Relaxed structures: Pm-3m NiAl(111) on P-31m CaSb2O6(10-11)

5 cells of NiAl(111) on 2 of CaSb2O6(10-11), with [1-21] along [11-2-3]; the film is strained by +3.6% and −3.2% in the plane and +0.2% along its normal. The learned potential PET-MAD placed the film on the substrate, for up to three pairs of terminations. DFT then relaxed up to 6 Å on each side of the interface, with the rest of the substrate held and the rest of the film rigid, and the same atoms of each slab alone.

The interface (35 Al, 12 Ca, 35 Ni, 72 O and 24 Sb atoms), relaxed in r2SCAN+rVV10:
178
Lattice="-2.6265 6.7519 0 -7.8793 -6.7519 0 0 0 44.8" pbc="T T F"
O -6.807 1.977 6.904
O -1.555 1.977 6.904
O -5.898 -0.789 7.043
O -3.272 5.963 7.043
Sb -7.949 -5.869 7.631
Sb -5.322 0.883 7.631
O -6.933 -4.105 7.66
O -4.306 2.647 7.66
Ca -7.725 -1.828 8.035
Ca -2.472 -1.828 8.035
O -8.783 0.292 8.27
O -3.53 0.292 8.27
Sb -7.874 2.077 8.546
Sb -2.621 2.077 8.546
O -4.552 -2.842 8.971
O -1.926 3.91 8.971
O -6.256 1.152 9.335
O -1.004 1.152 9.335
O -6.913 -1.734 10.218
O -4.286 5.018 10.218
O -5.984 -4.457 10.401
O -3.357 2.295 10.401
Sb -5.248 -2.652 10.829
Sb -2.622 4.1 10.829
O -9.544 -0.921 11.116
O -4.291 -0.921 11.116
Ca -7.872 -5.5 11.435
Ca -5.246 1.252 11.435
O -8.847 -3.347 11.696
O -6.22 3.405 11.696
Sb -7.879 -1.621 11.962
Sb -2.626 -1.621 11.962
O -7.185 0.207 12.347
O -1.933 0.207 12.347
O -6.219 -2.534 12.581
O -3.593 4.218 12.581
O -6.913 -5.418 13.584
O -4.287 1.334 13.584
O -8.573 -1.406 13.818
O -3.32 -1.406 13.818
Sb -7.879 0.422 14.203
Sb -2.627 0.422 14.203
O -6.913 2.144 14.472
O -1.66 2.144 14.472
Ca -5.253 -2.443 14.763
Ca -2.626 4.309 14.763
O -6.219 -0.278 15.055
O -0.966 -0.278 15.055
Sb -7.879 -5.308 15.324
Sb -5.253 1.444 15.324
O -7.185 -3.48 15.709
O -4.559 3.272 15.709
O -8.846 0.531 15.943
O -3.593 0.531 15.943
O -9.54 -2.353 16.946
O -4.287 -2.353 16.946
O -5.947 1.659 17.18
O -0.694 1.659 17.18
Sb -7.879 -3.265 17.565
Sb -5.253 3.487 17.565
O -6.913 -1.543 17.834
O -4.287 5.209 17.834
Ca -7.879 0.622 18.125
Ca -2.626 0.622 18.125
O -6.219 -3.965 18.416
O -3.593 2.787 18.416
Sb -5.253 -2.243 18.685
Sb -2.626 4.509 18.685
O -9.812 -0.415 19.071
O -4.559 -0.415 19.071
O -8.846 -3.156 19.304
O -6.219 3.596 19.304
O -6.913 0.712 20.307
O -1.66 0.712 20.307
O -5.947 -2.028 20.541
O -3.32 4.724 20.541
Sb -5.268 -0.202 20.912
Sb -2.614 6.562 20.902
O -6.934 -5.193 21.162
O -4.277 1.506 21.225
Ca -7.867 -3.018 21.604
Ca -5.176 3.692 21.618
O -3.622 -0.949 21.738
O -8.856 -0.827 21.856
Sb -2.627 0.742 22.029
Sb -7.886 0.934 22.037
O -7.199 2.753 22.424
O -0.983 -0.225 22.605
O -6.26 -0.057 22.64
O -1.811 2.486 22.553
O -8.673 1.233 23.848
O -3.256 0.806 23.883
O -4.153 3.547 23.894
O -6.779 -2.753 23.982
Sb -5.151 -3.805 24.358
Sb -2.51 2.576 24.415
O -9.499 -2.413 24.588
O -4.082 -2.141 24.644
Ca -10.347 -0.231 24.559
Ca -5.332 -0.085 24.713
O -6.172 2.053 25.012
O -0.944 1.815 25.426
Sb -7.865 -2.465 25.726
O -7.593 -0.511 25.67
Sb -5.124 3.755 25.669
O -3.981 5.414 25.825
O -3.63 2.248 26.048
O -5.674 -3.579 26.33
Al -8.533 -4.72 27.227
Al -7.759 -0.01 27.401
Al -4.763 -2.53 27.473
Al -3.932 1.219 27.511
Al -3.623 5.551 27.534
Ni -6.149 -4.561 28.198
Ni -9.187 -1.848 28.342
Ni -5.135 3.661 28.29
Ni -5.518 -0.431 28.357
Ni -1.887 0.795 28.635
Al -10.016 0.348 29.033
Al -6.402 1.754 28.999
Al -2.745 3.124 29.04
Al -6.944 -2.302 29.11
Al -3.291 -0.964 29.146
Ni -8.332 -4.131 29.819
Ni -4.677 -2.822 29.863
Ni -7.765 -0.096 29.883
Ni -4.135 1.299 29.935
Ni -3.626 5.311 29.941
Al -6.043 -4.645 30.694
Al -5.006 3.466 30.734
Al -9.17 -1.946 30.758
Al -5.503 -0.588 30.78
Al -1.826 0.771 30.891
Ni -10.008 0.259 31.534
Ni -6.372 1.614 31.525
Ni -2.712 2.996 31.535
Ni -6.876 -2.471 31.573
Ni -3.221 -1.116 31.618
Al -8.293 -4.25 32.38
Al -4.622 -2.926 32.385
Al -7.76 -0.21 32.39
Al -4.104 1.153 32.404
Al -3.558 5.199 32.404
Ni -6.014 -4.729 33.219
Ni -9.166 -2.028 33.219
Ni -5.489 -0.677 33.219
Ni -1.812 0.673 33.219
Ni -4.964 3.374 33.219
Al -6.881 -2.524 34.068
Al -3.204 -1.174 34.068
Al -10.033 0.177 34.068
Al -6.356 1.527 34.068
Al -2.679 2.877 34.068
Ni -8.277 -4.363 34.858
Ni -4.6 -3.012 34.858
Ni -7.752 -0.311 34.858
Ni -4.075 1.039 34.858
Ni -3.55 5.09 34.858
Al -5.993 -4.849 35.656
Al -9.144 -2.148 35.656
Al -5.467 -0.798 35.656
Al -1.79 0.552 35.656
Al -4.942 3.253 35.656
Ni -6.858 -2.664 36.558
Ni -3.181 -1.314 36.558
Ni -10.01 0.037 36.558
Ni -6.333 1.387 36.558
Ni -2.656 2.737 36.558
Al -8.252 -4.484 37.404
Al -4.575 -3.133 37.404
Al -7.727 -0.433 37.404
Al -4.05 0.918 37.404
Al -3.525 4.969 37.404
Ni -5.971 -4.994 37.911
Ni -9.123 -2.294 37.911
Ni -5.446 -0.943 37.911
Ni -1.768 0.407 37.911
Ni -4.92 3.108 37.911

The strained slab of Pm-3m NiAl(111) alone (35 Al and 35 Ni atoms), relaxed in r2SCAN+rVV10:
70
Lattice="-2.6265 6.7519 0 -7.8793 -6.7519 0 0 0 24" pbc="T T F"
Al -8.35 -4.074 6.775
Al -4.673 -2.724 6.775
Al -7.825 -0.023 6.775
Al -4.148 1.327 6.775
Al -3.623 5.378 6.775
Ni -6.083 -4.506 7.638
Ni -9.235 -1.806 7.638
Ni -5.558 -0.455 7.638
Ni -1.881 0.895 7.638
Ni -5.033 3.596 7.638
Al -7.468 -6.349 8.308
Al -6.943 -2.298 8.308
Al -3.266 -0.947 8.308
Al -6.418 1.754 8.308
Al -2.741 3.104 8.308
Ni -8.331 -4.131 9.214
Ni -4.654 -2.78 9.214
Ni -7.806 -0.08 9.214
Ni -4.129 1.271 9.214
Ni -3.604 5.322 9.214
Al -6.036 -4.644 10.038
Al -9.187 -1.943 10.038
Al -5.51 -0.593 10.038
Al -1.833 0.758 10.038
Al -4.985 3.458 10.038
Ni -6.892 -2.459 10.848
Ni -3.215 -1.109 10.848
Ni -10.044 0.242 10.848
Ni -6.367 1.592 10.848
Ni -2.69 2.942 10.848
Al -8.295 -4.276 11.679
Al -4.618 -2.925 11.679
Al -7.77 -0.224 11.679
Al -4.093 1.126 11.679
Al -3.567 5.177 11.679
Ni -6.015 -4.751 12.497
Ni -9.167 -2.05 12.497
Ni -5.49 -0.699 12.497
Ni -1.813 0.651 12.497
Ni -4.964 3.352 12.497
Al -6.882 -2.546 13.346
Al -3.205 -1.196 13.346
Al -10.034 0.154 13.346
Al -6.357 1.505 13.346
Al -2.68 2.855 13.346
Ni -8.278 -4.385 14.136
Ni -4.601 -3.034 14.136
Ni -7.753 -0.334 14.136
Ni -4.076 1.017 14.136
Ni -3.55 5.068 14.136
Al -5.994 -4.871 14.934
Al -9.145 -2.171 14.934
Al -5.468 -0.82 14.934
Al -1.791 0.53 14.934
Al -4.943 3.231 14.934
Ni -6.859 -2.686 15.836
Ni -3.182 -1.336 15.836
Ni -10.011 0.014 15.836
Ni -6.334 1.365 15.836
Ni -2.657 2.715 15.836
Al -8.253 -4.506 16.681
Al -4.576 -3.155 16.681
Al -7.728 -0.455 16.681
Al -4.051 0.896 16.681
Al -3.526 4.947 16.681
Ni -5.972 -5.016 17.189
Ni -9.123 -2.316 17.189
Ni -5.446 -0.965 17.189
Ni -1.769 0.385 17.189
Ni -4.921 3.086 17.189

The interface (35 Al, 12 Ca, 35 Ni, 72 O and 24 Sb atoms), relaxed in r2SCAN+rVV10:
178
Lattice="-2.6265 6.7519 0 -7.8793 -6.7519 0 0 0 44.8" pbc="T T F"
O -6.807 1.977 6.886
O -1.555 1.977 6.886
O -5.898 -0.789 7.025
O -3.272 5.963 7.025
Sb -7.949 -5.869 7.613
O -6.933 -4.105 7.641
Sb -5.322 0.883 7.613
O -4.306 2.647 7.641
Ca -7.725 -1.828 8.016
Ca -2.472 -1.828 8.016
O -8.783 0.292 8.251
O -3.53 0.292 8.251
Sb -7.874 2.077 8.527
Sb -2.621 2.077 8.527
O -4.552 -2.842 8.952
O -1.926 3.91 8.952
O -6.256 1.152 9.316
O -1.004 1.152 9.316
O -6.913 -1.734 10.199
O -4.286 5.018 10.199
O -5.984 -4.457 10.383
O -3.357 2.295 10.383
Sb -5.248 -2.652 10.81
Sb -2.622 4.1 10.81
O -9.544 -0.921 11.098
O -4.291 -0.921 11.098
Ca -7.872 -5.5 11.416
Ca -5.246 1.252 11.416
O -8.847 -3.347 11.677
O -6.22 3.405 11.677
Sb -7.879 -1.621 11.944
Sb -2.626 -1.621 11.944
O -7.185 0.207 12.329
O -1.933 0.207 12.329
O -6.219 -2.534 12.563
O -3.593 4.218 12.563
O -6.913 -5.418 13.566
O -4.287 1.334 13.566
O -8.573 -1.406 13.799
O -3.32 -1.406 13.799
Sb -7.879 0.422 14.185
Sb -2.627 0.422 14.185
O -6.913 2.144 14.454
O -1.66 2.144 14.454
Ca -5.253 -2.443 14.745
Ca -2.626 4.309 14.745
O -6.219 -0.278 15.036
O -0.966 -0.278 15.036
Sb -7.879 -5.308 15.305
Sb -5.253 1.444 15.305
O -7.185 -3.48 15.69
O -4.559 3.272 15.69
O -8.846 0.531 15.924
O -3.593 0.531 15.924
O -9.54 -2.353 16.927
O -4.287 -2.353 16.927
O -5.947 1.659 17.161
O -0.694 1.659 17.161
Sb -7.879 -3.265 17.546
Sb -5.253 3.487 17.546
O -6.913 -1.543 17.815
O -4.287 5.209 17.815
Ca -7.879 0.622 18.106
Ca -2.626 0.622 18.106
O -6.219 -3.965 18.398
O -3.593 2.787 18.398
Sb -5.253 -2.243 18.667
Sb -2.626 4.509 18.667
O -9.812 -0.415 19.052
O -4.559 -0.415 19.052
O -8.846 -3.156 19.286
O -6.219 3.596 19.286
O -6.913 0.712 20.289
O -1.66 0.712 20.289
O -5.947 -2.028 20.523
O -3.32 4.724 20.523
Sb -5.253 -0.199 20.894
Sb -2.631 6.543 20.892
O -6.935 -5.244 21.189
O -4.301 1.534 21.234
Ca -7.842 -3.061 21.538
Ca -5.251 3.71 21.574
O -8.858 -0.915 21.752
O -3.596 -0.882 21.76
Sb -7.893 0.802 22.009
Sb -2.616 0.833 22.028
O -7.237 2.627 22.356
O -1.895 2.631 22.476
O -6.253 -0.154 22.609
O -0.973 -0.124 22.62
O -6.868 -3.078 23.804
O -4.217 3.817 23.848
O -8.531 0.963 23.898
O -3.2 0.973 23.924
Sb -5.173 -3.955 24.267
O -4.262 -2.192 24.428
Sb -2.567 2.829 24.356
O -9.516 -2.201 24.56
Ca -5.19 -0.026 24.633
Ca -2.625 6.675 24.69
O -6.09 2.081 24.868
O -0.884 2.148 25.311
Sb -7.82 -2.724 25.6
Sb -5.32 3.875 25.562
O -1.429 -1.145 26.131
O -3.534 2.693 26.105
O -5.804 -3.946 26.203
O -6.275 -0.637 26.476
Ni -3.108 4.363 27.42
Ni -4.438 -3.036 27.534
Ni -3.588 1.242 27.535
Ni -0.878 2.129 27.475
Ni -7.76 -0.246 27.578
Al -1.635 -0.178 27.661
Al -6.133 -4.829 27.812
Al -5.293 -0.711 27.943
Al -8.896 -2.271 28.328
Al -4.915 3.14 28.395
Ni -9.919 0.014 28.827
Ni -3.225 -1.307 29.048
Ni -6.658 -2.734 29.129
Ni -6.322 1.347 29.062
Ni -2.558 2.742 29.2
Al -8.123 -4.595 29.771
Al -3.98 0.863 29.824
Al -3.422 4.918 29.791
Al -4.461 -3.226 29.893
Al -7.638 -0.523 29.873
Ni -1.662 0.342 30.534
Ni -5.36 -0.975 30.643
Ni -8.487 1.693 30.638
Ni -8.967 -2.399 30.755
Ni -4.774 3.039 30.774
Al -9.898 -0.139 31.43
Al -6.699 -2.855 31.531
Al -3.04 -1.465 31.486
Al -6.21 1.208 31.504
Al -2.495 2.522 31.549
Ni -8.091 -4.703 32.281
Ni -4.41 -3.329 32.324
Ni -7.599 -0.628 32.307
Ni -3.922 0.707 32.307
Ni -3.373 4.768 32.298
Al -8.982 -2.46 33.141
Al -5.305 -1.11 33.141
Al -1.628 0.241 33.141
Al -8.457 1.591 33.141
Al -4.78 2.941 33.141
Ni -6.698 -2.959 33.98
Ni -3.021 -1.609 33.98
Ni -9.85 -0.258 33.98
Ni -6.173 1.092 33.98
Ni -2.496 2.442 33.98
Al -8.09 -4.808 34.794
Al -4.413 -3.457 34.794
Al -7.564 -0.756 34.794
Al -3.887 0.594 34.794
Al -3.362 4.645 34.794
Ni -8.956 -2.62 35.584
Ni -5.279 -1.269 35.584
Ni -1.602 0.081 35.584
Ni -8.431 1.431 35.584
Ni -4.753 2.782 35.584
Al -6.676 -3.087 36.53
Al -2.999 -1.736 36.53
Al -9.828 -0.386 36.53
Al -6.151 0.965 36.53
Al -2.474 2.315 36.53
Ni -8.075 -4.91 37.208
Ni -4.399 -3.56 37.208
Ni -7.55 -0.859 37.208
Ni -3.873 0.491 37.208
Ni -3.348 4.542 37.208
Al -8.947 -2.664 38.02
Al -5.27 -1.314 38.02
Al -1.593 0.037 38.02
Al -8.422 1.387 38.02
Al -4.745 2.738 38.02

The strained slab of Pm-3m NiAl(111) alone (35 Al and 35 Ni atoms), relaxed in r2SCAN+rVV10:
70
Lattice="-2.6265 6.7519 0 -7.8793 -6.7519 0 0 0 24" pbc="T T F"
Ni -8.196 -4.521 6.808
Ni -4.519 -3.171 6.808
Ni -7.671 -0.47 6.808
Ni -3.993 0.88 6.808
Ni -3.468 4.931 6.808
Al -5.907 -5.042 7.306
Al -9.058 -2.341 7.306
Al -5.381 -0.991 7.306
Al -1.704 0.359 7.306
Al -4.856 3.06 7.306
Ni -6.774 -2.813 8.131
Ni -3.097 -1.463 8.132
Ni -9.926 -0.112 8.132
Ni -6.249 1.238 8.132
Ni -2.571 2.588 8.132
Al -8.149 -4.701 9.065
Al -4.472 -3.351 9.065
Al -7.624 -0.65 9.065
Al -3.947 0.7 9.065
Al -3.421 4.752 9.065
Ni -9.006 -2.504 9.847
Ni -5.329 -1.153 9.847
Ni -1.652 0.197 9.847
Ni -8.481 1.547 9.847
Ni -4.804 2.898 9.847
Al -6.729 -2.969 10.656
Al -3.052 -1.618 10.656
Al -9.88 -0.268 10.656
Al -6.203 1.083 10.656
Al -2.526 2.433 10.656
Ni -8.124 -4.809 11.494
Ni -4.447 -3.458 11.495
Ni -7.598 -0.757 11.494
Ni -3.922 0.593 11.495
Ni -3.396 4.644 11.495
Al -8.996 -2.587 12.308
Al -5.319 -1.237 12.308
Al -1.642 0.114 12.308
Al -8.471 1.464 12.308
Al -4.794 2.815 12.308
Ni -6.713 -3.086 13.148
Ni -3.035 -1.736 13.148
Ni -9.864 -0.385 13.148
Ni -6.187 0.965 13.148
Ni -2.51 2.316 13.148
Al -8.104 -4.934 13.961
Al -4.427 -3.584 13.961
Al -7.579 -0.883 13.961
Al -3.901 0.467 13.961
Al -3.376 4.518 13.961
Ni -8.97 -2.747 14.752
Ni -5.293 -1.396 14.752
Ni -1.616 -0.046 14.752
Ni -8.445 1.304 14.752
Ni -4.768 2.655 14.752
Al -6.69 -3.214 15.697
Al -3.013 -1.863 15.697
Al -9.842 -0.513 15.697
Al -6.165 0.838 15.697
Al -2.488 2.188 15.697
Ni -8.09 -5.037 16.375
Ni -4.413 -3.687 16.375
Ni -7.564 -0.986 16.375
Ni -3.887 0.364 16.375
Ni -3.362 4.415 16.375
Al -8.961 -2.791 17.187
Al -5.284 -1.44 17.187
Al -1.607 -0.09 17.187
Al -8.436 1.26 17.187
Al -4.759 2.611 17.187
